Relaxed structures: amorphous Hf59Ta36Zr5 oxide

A learned potential made each cell by melting and quenching, and DFT then relaxed it at 0 K.

A cell of the glass, with its volume free (Hf19O70Ta12Zr), relaxed in r2SCAN+rVV10:
102
Lattice="10.9026 0 0 0 10.9026 0 0 0 10.9026" pbc="T T T"
O 0.937 0.647 0.072
O 7.709 7.884 0.102
O 10.121 8.155 0.326
O 9.608 3.821 0.448
O 3.417 4.904 0.409
Hf 3.202 8.885 0.424
Hf 5.411 4.467 0.554
O 5.768 6.529 0.632
Ta 8.152 2.536 0.75
Hf 10.438 10.248 0.754
O 9.19 0.967 0.861
O 3.585 0.003 0.959
O 0.864 5.026 1.198
O 6.143 0.537 1.275
O 5.127 9.028 1.619
O 1.357 9.127 1.573
O 2.638 2.477 1.698
O 6.552 3.173 1.74
O 3.485 7.337 1.7
Ta 8.769 7.49 1.715
O 8.214 5.646 1.999
O 9.096 9.456 2.185
Hf 10.055 4.654 2.335
Hf 1.716 6.628 2.265
Ta 5.45 7.318 2.407
O 10.439 6.747 2.495
O 8.766 2.938 2.629
O 5.423 5.237 2.63
Hf 4.86 10.731 2.773
O 1.253 0.644 3.032
O 7.259 7.886 2.952
O 2.624 5.154 3.196
O 0.439 3.303 3.304
Ta 2.08 2.324 3.487
Hf 7.222 4.115 3.625
Hf 1.448 9.645 3.555
O 3.506 9.539 3.8
O 6.579 10.518 3.8
O 3.85 1.218 3.926
O 1.797 7.622 4.004
Ta 8.414 10.029 3.956
O 9.198 0.741 4.075
O 4.628 7.166 4.134
O 9.318 4.597 4.278
Hf 4.204 4.99 4.332
O 10.431 9.241 4.319
O 5.452 3.324 4.416
Zr 9.835 2.598 4.684
O 2.98 3.325 4.98
O 6.717 5.517 5.045
O 7.812 2.816 5.167
O 0.981 1.743 5.264
Hf 3.23 8.046 5.476
Hf 4.529 2.057 5.684
O 1.803 9.709 5.684
O 8.189 9.432 5.753
O 3.689 5.988 6.064
O 9.249 7.046 6.202
Hf 10.637 8.431 6.177
O 6.163 1.207 6.508
O 1.375 7.337 6.503
Ta 1.403 0.53 6.593
O 4.979 9.518 6.61
O 9.744 2.12 6.676
Hf 7.655 6.073 6.657
O 3.329 0.579 6.921
O 10.684 10.418 7.036
Hf 7.796 2.376 7.1
Hf 6.854 10.132 7.101
O 4.728 3.606 7.167
O 5.875 6.618 7.548
O 8.085 4.342 7.612
O 3.384 8.149 7.59
Ta 4.358 5.313 7.751
O 8.192 0.511 7.864
O 1.084 1.35 8.234
O 10.707 8.086 8.313
Ta 3.974 9.941 8.285
O 7.38 8.67 8.447
Hf 10.056 0.901 8.551
O 2.619 5.569 8.589
Hf 1.713 7.534 8.561
O 5.706 10.646 8.861
O 8.265 6.352 9.009
O 9.237 2.666 9.117
O 2.309 9.384 9.375
O 3.597 0.688 9.499
Ta 9.034 4.555 9.477
O 5.239 5.33 9.479
O 10.801 5.26 9.474
Hf 9.12 8.264 9.459
Hf 6.223 7.215 9.645
O 4.674 8.555 9.822
O 9.716 10.217 9.776
O 1.844 3.147 9.98
O 7.04 1.784 10.074
Ta 1.797 5.005 10.436
Ta 5.47 0.927 10.502
O 7.382 4.245 10.506
O 1.896 7.071 10.607
O 4.554 2.575 10.809
Ta 2.51 1.621 10.862

A cell of the glass, with its volume free (Hf18O70Ta12Zr2), relaxed in r2SCAN+rVV10:
102
Lattice="10.8783 0 0 0 10.8783 0 0 0 10.8783" pbc="T T T"
O 1.66 0.695 0.182
Ta 9.951 3.818 0.178
Hf 6.805 4.488 0.173
O 4.815 5.115 0.159
O 10.115 10.803 0.187
O 1.752 6.458 0.458
O 8.172 2.801 0.674
O 10.865 8.503 0.689
Ta 6.967 9.007 0.755
O 5.416 2.569 0.916
Hf 3.396 1.586 1.088
Hf 3.752 8.837 1.129
O 2.614 3.383 1.223
Hf 8.701 0.827 1.272
Hf 3.209 5.239 1.338
O 10.855 2.595 1.421
Ta 0.997 10.129 1.354
O 10.368 5.399 1.52
O 6.869 7.399 1.697
O 5.394 9.867 1.796
Ta 0.403 6.937 1.925
O 2.92 10.538 1.893
O 8.091 9.927 1.995
O 6.831 4.593 2.191
O 4.176 7.149 2.28
O 1.855 8.48 2.31
O 0.109 0.127 2.681
O 4.279 1.488 2.879
Hf 5.531 3.08 2.976
O 4.377 4.765 2.977
O 1.737 5.951 2.99
Hf 6.098 6.203 3.123
O 6.768 1.331 3.235
O 9.12 1.759 3.222
Ta 0.136 2.217 3.222
O 10.109 7.68 3.347
Hf 5.318 10.729 3.688
O 1.817 1.676 3.89
O 0.063 3.818 4.098
Zr 3.063 7.122 4.136
O 5.56 8.866 4.367
O 6.282 4.099 4.645
O 7.572 6.453 4.555
Ta 8.007 1.347 4.814
O 4.992 6.462 4.919
O 4.055 2.867 5.087
Ta 9.368 7.683 5.085
O 3.97 0.265 5.19
O 7.992 8.869 5.227
O 9.374 0.201 5.297
O 2.894 5.354 5.266
O 1.222 7.222 5.312
O 3.089 8.791 5.252
O 6.436 0.425 5.522
Hf 0.903 5.11 5.509
O 9.833 5.809 5.509
Ta 2.563 1.703 5.683
O 8.357 2.897 5.682
Ta 4.626 4.57 5.782
Hf 7.987 4.876 6.025
Zr 6.274 7.856 6.005
O 1.326 0.036 6.163
O 1.382 3.087 6.23
O 10.536 8.866 6.216
Ta 1.656 8.869 6.423
Ta 4.983 0.11 6.924
O 6.223 4.936 6.968
O 8.019 7.04 6.999
Ta 10.237 10.86 7.026
O 10.188 1.769 7.262
O 3.474 1.356 7.399
O 5.698 9.294 7.427
O 3.903 4.185 7.465
O 0.931 5.233 7.529
O 4.947 6.969 7.54
O 9.014 4.708 7.818
O 3.343 9.908 7.75
O 2.053 7.802 7.9
O 6.047 1.078 8.082
Hf 0.227 3.321 8.206
O 8.959 10.183 8.205
O 0.625 10.144 8.522
Hf 4.996 5.25 8.781
Hf 8.539 6.36 8.845
Hf 4.084 8.29 8.792
O 1.622 2.19 8.893
Hf 2.338 0.402 9.105
O 10.4 7.336 9.134
Hf 1.34 6.338 9.228
O 6.157 3.494 9.403
O 3.383 6.395 9.404
O 9.838 2.64 9.643
O 6.686 6.073 9.558
Hf 9.925 9.275 9.734
O 0.479 4.604 9.936
Hf 6.018 1.599 10
O 4.131 0.902 10.152
O 8.158 8.398 10.227
O 2.69 9.182 10.316
O 5.255 8.613 10.488
O 8.68 5.184 10.581
O 7.23 0.23 10.84

A cell of the glass, with its volume free (Hf19O67Ta10Zr2), relaxed in r2SCAN+rVV10:
98
Lattice="10.8749 0 0 0 10.8749 0 0 0 10.8749" pbc="T T T"
O 5.299 3.804 0.026
O 4.876 9.722 0.012
O 9.909 7.51 0.143
O 9.578 4.597 0.188
O 3.36 5.89 0.644
O 2.194 8.87 0.584
O 0.768 5.28 0.715
Ta 1.866 7.103 0.817
O 4.091 1.521 0.894
Hf 3.298 10.48 0.906
O 0.101 2.39 1.208
O 7.488 2.928 1.183
O 7.909 5.941 1.233
O 5.511 6.923 1.289
Hf 1.716 3.611 1.375
Ta 9.868 5.85 1.725
O 7.069 8.95 1.656
Zr 5.673 2.698 1.805
O 1.388 0.179 2.061
O 9.121 0.022 2.302
O 3.732 3.587 2.341
O 0.643 6.997 2.339
O 6.254 0.853 2.49
Zr 4.291 5.698 2.53
Ta 10.635 1.18 2.576
Hf 7.146 7.124 2.696
O 6.053 4.679 2.829
O 9.217 7.259 2.915
O 3.625 10.003 2.86
O 9.963 4.523 2.968
O 3.042 7.323 3.013
Ta 7.374 10.387 3.017
O 1.999 4.905 3.133
O 1.528 2.366 3.318
Hf 2.404 0.391 3.849
O 9.611 2.102 3.94
O 5.462 6.929 3.969
O 7.794 8.657 4.135
Ta 2.911 3.416 4.281
Hf 1.395 6.489 4.281
O 5.687 9.764 4.287
O 7.866 5.93 4.444
Hf 4.086 8.552 4.355
O 0.423 0.217 4.494
O 3.687 1.76 4.645
O 4.31 4.682 4.66
O 0.435 8.207 4.712
O 7.851 0.171 4.86
O 7.242 3.411 4.932
Hf 9.253 4.089 4.852
Ta 6.25 4.97 4.935
Hf 9.337 7.619 4.993
O 10.514 5.848 5.132
O 2.691 9.857 5.249
O 2.843 7.126 5.634
Hf 9.61 0.848 5.677
O 1.975 4.058 5.796
Hf 6.824 9.394 5.932
O 9.689 9.544 6.062
O 10.207 2.861 6.191
Hf 0.909 9.51 6.161
O 4.922 8.469 6.447
O 7.852 7.722 6.52
O 8.557 4.778 6.723
O 5.969 5.622 6.696
O 0.485 0.396 7.069
O 8.62 1.399 7.407
Ta 3.519 7.604 7.488
O 6.709 10.534 7.511
Hf 2.218 3.916 7.747
O 2.107 8.786 7.688
Hf 7.518 6.243 7.852
Hf 9.381 3.333 8.007
O 3.033 5.801 8.027
O 2.335 1.954 8.161
O 0.365 4.436 8.359
O 9.943 7.449 8.389
O 4.176 3.674 8.461
Ta 7.355 0.834 8.832
Ta 0.873 0.72 8.917
O 8.742 5.162 9.033
O 4.523 7.479 9.207
O 10.579 2.037 9.264
O 7.805 2.783 9.271
O 5.603 1.233 9.366
O 7.54 7.973 9.367
O 6.312 5.663 9.504
O 10.815 9.974 9.452
Hf 4.361 5.252 9.723
Hf 10.624 5.814 9.671
Ta 9.383 8.703 9.663
Hf 3.846 2.079 9.777
O 1.444 6.911 9.874
O 8.23 10.426 9.882
O 2.392 0.522 10.139
O 2.552 3.602 10.439
Hf 7.554 4.33 10.673
Hf 5.947 8.168 10.669

A cell of the glass, with its volume free (Hf19O70Ta12Zr), relaxed in r2SCAN+rVV10:
102
Lattice="11.0296 0 0 0 11.0296 0 0 0 11.0296" pbc="T T T"
O 3.078 9.918 0.404
O 1.178 4.882 0.5
O 3.606 6.939 0.569
O 8.25 2.752 0.661
Zr 9.801 8.844 0.703
O 6.551 0.615 0.852
O 3.213 2.791 1.068
O 1.239 0.782 1.173
Hf 1.222 2.872 1.175
Ta 8.445 0.989 1.294
O 5.556 3.984 1.264
O 8.214 9.891 1.292
Hf 5.349 7.414 1.502
O 5.463 9.377 1.511
Ta 2.07 6.186 1.671
O 0.309 9.504 1.823
O 10.517 3.526 2.025
O 6.994 6.813 2.44
O 9.567 7.834 2.453
O 9.905 0.754 2.618
O 3.009 4.902 2.607
O 2.188 7.865 2.636
O 4.58 1.44 2.848
Hf 5.733 10.964 2.802
Ta 0.895 0.096 2.945
Hf 4.444 3.406 2.913
O 0.449 6.042 2.909
O 7.491 0.827 3.224
O 4.542 7.3 3.349
O 1.408 1.965 3.356
Hf 0.326 8.107 3.511
O 2.334 10.14 3.561
Ta 10.278 4.337 3.655
Ta 8.089 7.336 3.81
O 8.945 5.594 3.908
O 5.895 3.852 4.109
O 7.904 9.266 4.136
Ta 3.495 8.568 4.179
O 4.836 9.892 4.232
O 10.771 10.061 4.238
Hf 8.927 10.919 4.328
O 9.185 2.941 4.53
O 0.688 4.028 4.822
O 3.59 3.028 4.943
O 1.787 7.859 5.033
O 9.955 7.635 5.128
Ta 1.816 2.56 5.323
O 7.031 6.981 5.34
O 1.487 0.756 5.778
Hf 5.471 3.432 5.987
O 8.879 0.737 6.131
O 3.974 8.065 6.101
Ta 8.584 2.633 6.339
O 7.449 4.222 6.413
O 2.262 5.672 6.463
O 6.546 1.902 6.706
O 0.689 9.046 6.824
O 10.115 3.474 6.942
O 5.031 5.222 6.918
Hf 6.86 6.032 7.012
Ta 2.102 7.432 6.981
Ta 10.053 8.043 6.955
O 1.763 3.005 7.173
O 5.212 10.5 7.16
O 9.15 9.562 7.41
O 4.273 2.869 7.597
Hf 1.429 10.787 7.607
O 8.79 6.791 7.705
Ta 4.808 8.849 7.761
Hf 3.185 4.639 7.974
O 2.822 9.095 8.048
O 0.386 7.05 8.129
O 6.367 7.744 8.079
O 10.886 0.857 8.226
Hf 5.162 1.202 8.338
O 3.009 0.635 8.416
O 8.646 2.178 8.508
O 3.242 6.817 8.531
Hf 0.187 2.957 8.565
Hf 8.913 0.097 8.758
O 1.341 4.669 8.878
O 6.877 0.115 9.144
O 7.297 5.303 9.234
O 6.172 2.772 9.584
Hf 7.904 7.193 9.588
O 9.99 4.24 9.731
O 4.814 9.221 9.656
O 1.245 10.04 9.66
Hf 8.042 3.524 9.861
O 3.905 4.469 9.877
O 8.467 9.23 9.874
Hf 0.211 5.881 9.961
Hf 2.695 8.493 10.193
O 4.341 1.287 10.31
O 1.162 2.283 10.274
Hf 2.407 0.492 10.505
O 9.399 0.48 10.725
O 9.564 6.966 10.684
Ta 4.716 3.162 10.843
Hf 6.583 9.882 10.776
O 6.579 7.732 10.931
O 1.148 7.394 11.024

A cell of the glass, with its volume free (Hf19O70Ta12Zr), relaxed in r2SCAN+rVV10:
102
Lattice="10.9575 0 0 0 10.9575 0 0 0 10.9575" pbc="T T T"
O 1.294 2.558 0.061
O 2.634 5.263 0.148
Hf 4.768 1.765 0.259
O 6.868 2.069 0.407
Hf 2.328 9.229 0.683
O 5.154 3.95 0.767
O 5.375 6.663 0.99
Hf 0.096 6.885 0.994
O 0.551 10.128 0.998
Hf 5.519 8.7 1.133
O 3.065 0.843 1.219
O 8.976 3.199 1.242
O 8.463 10.502 1.212
O 5.565 10.789 1.222
Hf 7.003 4.129 1.64
O 7.886 6.013 1.747
Hf 4.055 5.29 1.785
O 9.733 8.124 1.787
O 10.909 1.27 1.918
Hf 7.16 0.813 2.074
O 1.721 7.769 2.104
Ta 1.753 2.216 2.198
O 2.848 3.7 2.235
O 3.739 9.232 2.281
O 0.303 5.495 2.409
O 5.148 1.932 2.492
Hf 10.135 10.127 2.524
O 6.767 8.519 2.65
Hf 4.233 0.154 3.044
Hf 9.604 2.553 2.991
O 7.426 2.716 3.107
Ta 8.146 7.394 3.142
O 5.589 4.669 3.157
O 0.541 3.216 3.414
O 8.91 0.685 3.467
O 2.505 1.213 3.608
O 3.817 6.741 3.566
O 6.265 10.892 3.642
Ta 2.453 8.215 3.846
O 0.576 9.466 3.817
O 8.882 9.137 4.026
Ta 10.886 5.142 4.217
O 9.827 6.733 4.311
Hf 5.724 2.766 4.411
O 9.355 4.057 4.437
O 7.082 6.596 4.387
O 3.182 9.855 4.644
O 4.542 1.217 4.99
Hf 5.32 5.82 4.995
O 1.309 7.354 5.013
O 4.1 3.996 5.142
Hf 7.657 10.756 5.095
O 0.952 0.855 5.484
Zr 10.438 8.53 5.47
O 7.163 1.725 5.587
O 6.542 4.226 5.639
O 1.134 4.753 5.641
Ta 2.863 0.753 5.754
O 6.584 9.386 5.953
O 9.38 10.48 6.108
O 3.597 6.177 6.187
O 9.731 2.17 6.537
Ta 2.778 4.361 6.5
O 8.858 7.9 6.545
Hf 8.107 3.349 6.589
O 2.699 2.47 6.662
O 5.978 6.752 6.757
Ta 10.725 0.637 6.874
O 0.521 9.587 6.98
O 9.152 4.938 7.276
Ta 7.208 8.257 7.343
O 3.279 10.798 7.262
O 0.172 6.945 7.931
Hf 4.316 6.83 7.995
O 3.386 4.848 8.29
O 2.856 8.177 8.271
O 5.383 8.608 8.316
O 7.558 2.752 8.43
O 1.027 4.356 8.449
O 7.721 9.795 8.424
O 0.49 1.081 8.546
Ta 10.345 5.364 8.634
Hf 0.958 8.607 8.695
O 7.883 6.954 8.876
Hf 4.055 9.977 8.929
O 5.424 6.068 9.482
O 9.91 3.632 9.61
O 5.042 0.493 9.72
O 10.354 9.607 9.686
O 3.674 2.737 9.833
O 2.024 10.312 9.836
Ta 2.302 3.924 9.886
Ta 8.396 2.763 10.104
O 9.252 0.983 10.182
Hf 8.512 9.892 10.179
O 10.096 6.104 10.391
Ta 6.956 6.42 10.388
Hf 0.403 0.659 10.477
O 7.499 4.57 10.567
O 1.315 7.796 10.602
O 4.056 8.855 10.671
O 7.143 8.407 10.87

A cell of the glass, with its volume free (Hf18O67Ta10Zr3), relaxed in r2SCAN+rVV10:
98
Lattice="10.9268 0 0 0 10.9268 0 0 0 10.9268" pbc="T T T"
O 3.66 9.665 0.032
Hf 2.365 3.343 0.068
O 4.049 4.363 0.219
O 9.574 4.551 0.232
O 6.892 3.535 0.367
Ta 5.827 5.068 0.38
Hf 10.74 0.708 0.803
O 5.161 7.119 0.77
O 9.062 8.17 0.858
O 2.685 1.602 1.029
O 7.524 6.102 1.092
Hf 8.04 9.906 1.299
O 1.287 4.066 1.532
O 6.952 0.81 1.635
O 9.566 2.382 1.631
O 1.998 7.879 1.708
O 10.345 6.203 1.797
Hf 10.391 4.119 2.34
O 9.523 10.774 2.31
O 5.322 5.148 2.446
O 0.845 0.946 2.629
Ta 8.452 6.916 2.583
O 7.157 8.511 2.562
O 4.465 2.712 2.734
Hf 5.373 7.208 2.792
O 4.442 0.317 2.944
Ta 2.754 1.34 2.889
Ta 6.057 1.612 2.981
Zr 0.899 6.944 3.029
O 8.778 5.073 3.35
O 9.903 7.766 3.58
O 4.503 8.748 3.621
O 7.108 2.965 3.71
O 3.558 6.44 3.755
Hf 3.975 4.415 3.884
O 0.787 5.115 3.867
Hf 10.138 0.931 4.011
O 6.964 6.592 4.019
O 2.465 2.847 4.055
O 10.608 2.965 4.194
O 2.573 10.768 4.288
O 6.307 0.349 4.438
O 9.485 9.984 4.75
Ta 4.482 10.24 4.732
Hf 7.358 4.653 4.767
O 1.226 7.832 4.78
O 5.371 4.446 5.277
O 0.558 0.724 5.396
Ta 1.143 3.736 5.358
O 8.626 1.31 5.482
O 2.686 4.943 5.542
Hf 10.182 8.2 5.582
Hf 7.754 10.356 5.625
Hf 2.932 7.077 5.674
O 5.938 9.281 5.787
O 9.701 6.306 5.91
O 3.243 9.108 6.003
O 4.135 0.689 6.168
Ta 1.752 10.462 6.25
O 8.209 3.639 6.365
O 8.308 8.529 6.471
O 1.973 2.619 6.736
O 4.719 6.809 6.677
O 0.44 9.296 6.81
O 0.069 4.231 6.883
O 7.126 5.789 6.857
Hf 6.509 7.798 6.985
O 1.59 6.784 7.218
Ta 8.62 1.983 7.375
Hf 9.135 5.227 7.412
O 7.762 0.112 7.512
Hf 5.235 4.915 7.542
O 4.992 2.96 7.58
O 10.313 1.382 7.681
O 2.228 0.211 7.908
Ta 3.822 1.507 7.899
Hf 0.68 2.801 8.401
O 3.459 5.1 8.361
O 6.166 8.853 8.601
O 9.401 3.503 8.67
Ta 2.035 6.165 8.878
O 8.98 6.502 8.896
O 5.048 0.567 8.97
O 7.511 1.991 9.049
O 2.629 2.388 9.189
Hf 6.936 0.038 9.356
O 5.923 5.523 9.426
O 1.175 4.543 9.542
O 3.213 7.535 9.578
O 0.695 7.146 10.103
O 0.159 2.15 10.345
Hf 4.985 8.48 10.262
O 8.759 0.321 10.667
Zr 8.727 2.834 10.655
Zr 9.731 6.548 10.699
Hf 1.93 8.698 10.901
O 6.505 9.708 10.902
O 0.586 10.073 10.914
